Relaxed point defects in CdSe (P63mc)

Each is one defect in a periodic cell, named by the atoms that it adds and removes. Nearby atoms may have rearranged, and its site needn't be the most stable one. Unless it was free, the lattice is the bulk crystal's, which may come from another functional.

One interstitial N atom (Cd24NSe24, charge -3), relaxed in r2SCAN:
49
Lattice="8.6824 0 -7.076 -4.3412 7.5192 -7.076 4.3412 7.5192 7.076" pbc="T T T"
N 4.035 7.335 -12.677
Cd 4.262 5.61 -11.058
Cd 2.641 8.442 -11.08
Se 4.297 5.117 -8.151
Se 2.261 8.738 -8.17
Se 6.512 8.73 -7.87
Cd 4.319 2.667 -7.168
Cd 6.546 6.144 -7.16
Cd 2.052 6.229 -7.245
Cd 0.136 9.959 -7.193
Cd 4.298 10.064 -7.124
Cd 8.651 1.834 -6.72
Cd -2.766 6.548 -6.689
Cd 6.705 13.911 -6.738
Se 4.592 2.451 -4.511
Se 2.288 6.147 -4.501
Se 0.076 10.01 -4.508
Se 8.703 10.308 -4.452
Se 6.584 6.379 -4.441
Se 4.255 9.978 -4.42
Se 8.898 2.822 -4.211
Se -1.803 6.283 -4.166
Se 5.95 13.493 -4.088
Cd 2.384 1.244 -3.615
Cd 4.494 4.947 -3.611
Cd 2.155 8.62 -3.575
Cd 6.576 8.937 -3.62
Cd -2.103 8.81 -3.479
Cd 8.767 5.285 -3.374
Cd 0.238 4.894 -3.323
Cd 3.859 12.323 -3.168
Se 2.276 1.28 -0.976
Se 10.712 8.817 -1.007
Se -0.068 12.405 -1.024
Se 4.388 5.003 -0.929
Se 2.17 8.671 -0.904
Se 6.479 8.834 -0.932
Se 0.013 4.701 -0.702
Se 8.815 5.123 -0.739
Se 3.996 12.606 -0.572
Cd 2.106 6.136 -0.045
Cd 6.56 6.296 -0.05
Cd 0.024 9.99 -0.007
Cd 4.299 10.061 -0.011
Se 6.386 6.268 2.605
Se 2.185 6.46 2.594
Se 4.486 9.993 2.643
Cd 4.226 5.004 3.451
Cd 2.173 8.993 3.473

One interstitial N atom (Cd24NSe24, charge +1, atomic moments summing to 1.3 μB), loosely relaxed in r2SCAN:
49
Lattice="8.6824 0 -7.076 -4.3412 7.5192 -7.076 4.3412 7.5192 7.076" pbc="T T T"
Cd 4.317 5.004 -10.531
Cd 2.164 8.74 -10.546
Cd 6.487 8.746 -10.546
Se 4.29 5.044 -7.886
Se 2.234 8.726 -7.89
Se 6.533 8.718 -7.896
Cd 2.09 6.222 -6.987
Cd 6.518 6.211 -7.029
Cd 4.404 9.983 -6.993
Cd 8.671 9.986 -7.004
Cd 6.433 13.731 -7.006
Cd 8.511 2.383 -6.9
Cd 0.415 10.267 -6.842
Se 4.408 2.527 -4.452
Se 6.52 6.277 -4.371
Se 8.663 10.033 -4.352
Se 6.5 13.774 -4.356
Se 8.671 2.504 -4.292
Se -2.167 6.236 -4.28
Se 2.148 6.259 -4.341
Se -0.005 10.017 -4.303
Se 4.333 10.033 -4.34
Cd 4.346 5.024 -3.549
Cd 8.672 5.031 -3.476
Cd 10.82 8.742 -3.533
Cd 2.187 8.757 -3.461
Cd 6.504 8.773 -3.479
Cd -0.035 12.541 -3.463
Cd 4.343 12.538 -3.467
Cd 0.022 4.991 -3.422
Se 2.676 1.608 -1.341
Se 4.327 5.069 -0.881
Se 10.792 8.688 -0.877
Se -0.017 4.866 -0.778
Se 8.636 4.958 -0.826
Se 2.128 8.716 -0.818
Se 6.464 8.825 -0.808
Se -0.087 12.485 -0.821
Se 4.21 12.617 -0.818
N 1.5 0.859 -0.271
Cd 6.508 6.296 -0.025
Cd 4.244 10.083 -0.029
Cd 8.692 10.051 -0.047
Cd 2.112 6.208 0.055
Cd 1.994 13.703 0.184
Se 6.488 6.184 2.648
Se 4.262 10.058 2.644
Se 2.159 6.243 2.7
Cd 6.485 8.759 2.947

One interstitial N atom (Cd24NSe24, charge +3), loosely relaxed in r2SCAN:
49
Lattice="8.6824 0 -7.076 -4.3412 7.5192 -7.076 4.3412 7.5192 7.076" pbc="T T T"
N 5.504 9.385 -12.182
Cd 1.965 8.556 -10.489
Se 6.462 8.829 -7.971
Se 4.357 4.995 -7.943
Se 2.118 8.718 -7.916
Cd 8.047 2.77 -7.635
Cd 2.193 6.201 -7.056
Cd 6.466 6.346 -7.09
Cd 4.292 9.998 -7.066
Cd 6.489 13.72 -7.036
Cd 0.213 10.108 -6.805
Se 8.265 2.714 -4.835
Se 4.471 2.511 -4.538
Se 8.685 9.982 -4.483
Se 6.566 6.231 -4.441
Se 2.296 6.266 -4.429
Se 4.447 10 -4.436
Se 6.615 13.726 -4.414
Se -2.077 6.117 -4.299
Se 0.227 10.011 -4.235
Cd 0.191 4.984 -3.593
Cd 4.411 4.982 -3.574
Cd 6.571 8.734 -3.52
Cd 8.742 12.417 -3.491
Cd 0.097 12.538 -3.47
Cd 4.439 12.471 -3.549
Cd 8.747 5.192 -3.442
Cd -1.814 8.575 -3.435
Cd 2.395 8.716 -3.44
Se 10.6 8.577 -1.112
Se -0.012 5.205 -0.964
Se 4.298 4.869 -0.932
Se 8.666 4.964 -0.864
Se 0.006 12.582 -0.851
Se 4.341 12.571 -0.898
Se 2.165 8.74 -0.818
Se 6.41 8.705 -0.85
Cd 6.449 6.163 -0.072
Cd -0.016 10.034 -0.053
Cd 8.602 9.996 -0.145
Cd 2.235 6.229 -0.015
Cd 4.282 10.069 -0.009
Cd 2.184 13.523 0.2
Se 1.661 1.502 0.266
Se 2.266 6.113 2.609
Se 6.6 6.149 2.601
Cd 6.588 8.71 2.721
Se 4.358 9.986 2.687
Cd 2.136 8.645 3.306

One interstitial N atom (Cd24NSe24, charge -2, atomic moments summing to 0.7 μB), loosely relaxed in r2SCAN:
49
Lattice="8.6824 0 -7.076 -4.3412 7.5192 -7.076 4.3412 7.5192 7.076" pbc="T T T"
N 4.1 7.374 -12.669
Cd 4.311 5.542 -11.01
Cd 2.566 8.51 -11.038
Se 2.24 8.725 -8.163
Se 4.291 5.098 -8.148
Se 6.521 8.731 -7.855
Cd 4.297 2.646 -7.159
Cd 6.525 6.145 -7.155
Cd 2.073 6.232 -7.192
Cd 0.136 9.975 -7.166
Cd 4.289 10.033 -7.127
Cd 8.699 9.993 -7.034
Cd 8.667 1.922 -6.786
Cd 6.653 13.901 -6.812
Cd -2.672 6.53 -6.75
Se 4.565 2.46 -4.505
Se 2.265 6.162 -4.474
Se 0.101 10.051 -4.481
Se 6.565 6.359 -4.446
Se 4.274 9.966 -4.429
Se 8.72 10.28 -4.406
Se 8.907 2.748 -4.236
Se -1.822 6.321 -4.202
Se 6.038 13.524 -4.227
Cd 2.351 1.263 -3.613
Cd 4.47 4.957 -3.593
Cd 6.576 8.907 -3.601
Cd 2.167 8.64 -3.548
Cd 8.729 5.233 -3.406
Cd -2.035 8.842 -3.436
Cd 0.205 4.895 -3.34
Cd 3.928 12.34 -3.264
Se 2.275 1.294 -0.966
Se 10.722 8.779 -0.967
Se -0.098 12.446 -0.952
Se 4.368 5.004 -0.92
Se 2.154 8.688 -0.882
Se 6.471 8.821 -0.921
Se 8.768 5.083 -0.774
Se -0.007 4.723 -0.72
Se 4.046 12.608 -0.659
Cd 2.097 6.144 -0.051
Cd 6.537 6.288 -0.046
Cd 4.294 10.07 -0.018
Se 6.4 6.282 2.616
Se 2.167 6.41 2.602
Se 4.453 9.998 2.643
Cd 4.241 5.038 3.49
Cd 2.179 8.922 3.484

One interstitial N atom (Cd24NSe24, atomic moments summing to 0.7 μB), loosely relaxed in r2SCAN:
49
Lattice="8.6824 0 -7.076 -4.3412 7.5192 -7.076 4.3412 7.5192 7.076" pbc="T T T"
Cd 4.34 5.015 -10.56
Cd 6.499 8.74 -10.587
Cd 2.173 8.741 -10.542
Se 4.312 5.036 -7.907
Se 2.333 8.664 -7.895
Se 6.553 8.736 -7.92
Cd 2.109 6.175 -6.977
Cd 6.519 6.241 -7.029
Cd -2.302 6.395 -6.955
Cd 4.435 9.997 -6.984
Cd 8.698 9.998 -7.035
Cd 0.358 10.066 -6.974
Cd 6.471 13.702 -7.035
Cd 8.41 2.3 -6.944
Se 4.436 2.549 -4.457
Se 6.515 6.285 -4.366
Se 0.01 10.001 -4.368
Se 8.662 10.034 -4.377
Se 6.505 13.768 -4.373
Se 8.668 2.5 -4.315
Se -2.14 6.221 -4.308
Se 2.148 6.226 -4.325
Se 4.332 10.03 -4.33
Cd 10.823 8.733 -3.559
Cd 4.357 5.023 -3.483
Cd 8.669 5.016 -3.484
Cd 2.17 8.742 -3.465
Cd 6.511 8.777 -3.474
Cd -0.019 12.51 -3.475
Cd 0.014 4.94 -3.396
Cd 4.352 12.538 -3.446
Se 2.492 2.05 -1.278
Se 10.655 8.651 -0.914
Se -0.069 4.856 -0.754
Se 4.415 5.046 -0.829
Se 8.639 4.96 -0.825
Se 2.134 8.661 -0.817
Se 6.421 8.833 -0.816
Se -0.026 12.497 -0.828
Se 4.205 12.618 -0.798
N 1.39 0.912 -0.345
Cd 2.136 6.111 0.027
Cd 6.539 6.328 0.031
Cd 4.211 10.079 0.004
Cd 8.627 10.058 -0.026
Se 2.166 6.219 2.685
Se 6.508 6.221 2.699
Se 4.299 10.006 2.66
Cd 6.563 8.769 3.24

One interstitial N atom (Cd24NSe24, charge +2, atomic moments summing to 0.7 μB), loosely relaxed in r2SCAN:
49
Lattice="8.6824 0 -7.076 -4.3412 7.5192 -7.076 4.3412 7.5192 7.076" pbc="T T T"
Cd 2.085 8.594 -10.533
Se 6.44 8.828 -7.96
Se 4.335 5.002 -7.932
Se 2.075 8.752 -7.929
Cd 8.105 2.772 -7.595
Cd 2.165 6.238 -7.081
Cd 6.456 6.339 -7.076
Cd 4.25 10.01 -7.063
Cd 8.651 10.028 -7.123
Cd 6.495 13.715 -7.053
Cd -2.199 6.157 -6.877
Cd 0.056 10.059 -6.838
N -3.074 9.317 -5.087
Se 8.322 2.642 -4.828
Se 4.463 2.493 -4.508
Se 8.677 9.98 -4.473
Se 6.557 6.232 -4.427
Se 2.292 6.269 -4.444
Se 4.459 10.015 -4.426
Se 6.596 13.714 -4.419
Se -2.083 6.084 -4.283
Se 0.25 10.016 -4.242
Cd 0.195 4.98 -3.598
Cd 4.398 4.972 -3.572
Cd 8.743 5.082 -3.523
Cd 6.569 8.723 -3.507
Cd 8.721 12.422 -3.485
Cd 0.087 12.535 -3.467
Cd 4.426 12.491 -3.526
Cd -1.765 8.545 -3.415
Cd 2.404 8.719 -3.445
Se 10.63 8.6 -1.089
Se -0.02 5.22 -0.97
Se 4.316 4.885 -0.928
Se 8.681 4.962 -0.908
Se 4.292 12.603 -0.879
Se 2.155 8.741 -0.819
Se 6.408 8.728 -0.834
Se 0.019 12.566 -0.841
Cd 6.476 6.163 -0.093
Cd 8.616 10 -0.114
Cd 2.239 6.22 -0.021
Cd 4.263 10.091 -0.012
Se 1.747 1.49 0.219
Se 2.259 6.126 2.609
Se 6.588 6.149 2.591
Cd 6.577 8.712 2.724
Se 4.342 9.981 2.686
Cd 2.121 8.646 3.334
